Relaxed surfaces of CsSc10Te12 (P2/m)

Miller indices refer to the conventional cell with roughly a = 7.2 Å, b = 4.2 Å, c = 23.0 Å, beta = 89.7°. A slab's termination, or an adsorbate's site, needn't be the most stable one. Unless it was free, the lattice is the bulk crystal's, which may come from another functional.

A (001) slab (2 Cs, 20 Sc and 24 Te atoms), relaxed in r2SCAN:
46
Lattice="7.2349 0 0 0 8.4062 0 0 0 39.3244" pbc="T T F"
Cs 0.039 0 8.523
Te 2.504 0 11.195
Te 6.091 2.121 11.21
Te 2.481 4.203 11.157
Te 6.091 6.285 11.21
Sc 3.664 2.129 12.731
Sc 0.104 4.203 12.734
Sc 3.664 6.277 12.731
Sc 0.067 0 12.768
Te 4.877 0 14.553
Te 1.271 2.102 14.566
Te 4.894 4.203 14.557
Te 1.271 6.304 14.566
Sc 0.059 0 16.242
Sc 3.69 2.103 16.246
Sc 0.067 4.203 16.248
Sc 3.69 6.303 16.246
Te 2.484 0 17.961
Te 6.102 2.102 17.965
Te 2.485 4.203 17.963
Te 6.102 6.304 17.965
Sc 0.068 0 19.661
Sc 3.686 2.102 19.662
Sc 0.07 4.203 19.663
Sc 3.686 6.305 19.662
Te 4.887 0 21.361
Te 1.27 2.101 21.359
Te 4.888 4.203 21.363
Te 1.27 6.305 21.359
Sc 0.07 0 23.077
Sc 3.682 2.1 23.079
Sc 0.078 4.203 23.082
Sc 3.682 6.306 23.079
Te 2.478 0 24.767
Te 6.101 2.101 24.759
Te 2.495 4.203 24.771
Te 6.101 6.305 24.759
Sc 0.033 0 26.591
Sc 3.708 2.074 26.593
Sc 0.071 4.203 26.557
Sc 3.708 6.332 26.593
Te 1.282 2.082 28.114
Te 4.868 4.203 28.129
Te 1.282 6.324 28.114
Te 4.891 0 28.168
Cs 0.098 4.203 30.801

A (001) slab with Cs beyond the crystal's formula (2 Cs, 10 Sc and 12 Te atoms, net moment 0.3 μB), relaxed in r2SCAN:
24
Lattice="4.2031 0 0 0 7.2349 0 0 0 39.3244" pbc="T T F"
Cs 0 7.224 8.501
Te 0 2.497 11.162
Te 2.102 6.085 11.23
Sc 0 0.103 12.801
Sc 2.102 3.644 12.762
Te 0 4.883 14.548
Te 2.102 1.272 14.575
Sc 0 0.058 16.24
Sc 2.102 3.695 16.239
Te 0 2.485 17.959
Te 2.102 6.101 17.964
Sc 0 0.069 19.662
Sc 2.102 3.686 19.662
Te 2.102 1.271 21.36
Te 0 4.887 21.366
Sc 0 0.079 23.084
Sc 2.102 3.677 23.086
Te 2.102 6.1 24.749
Te 0 2.489 24.777
Sc 0 0.034 26.524
Sc 2.102 3.728 26.562
Te 2.102 1.287 28.095
Te 0 4.875 28.163
Cs 0 0.148 30.824
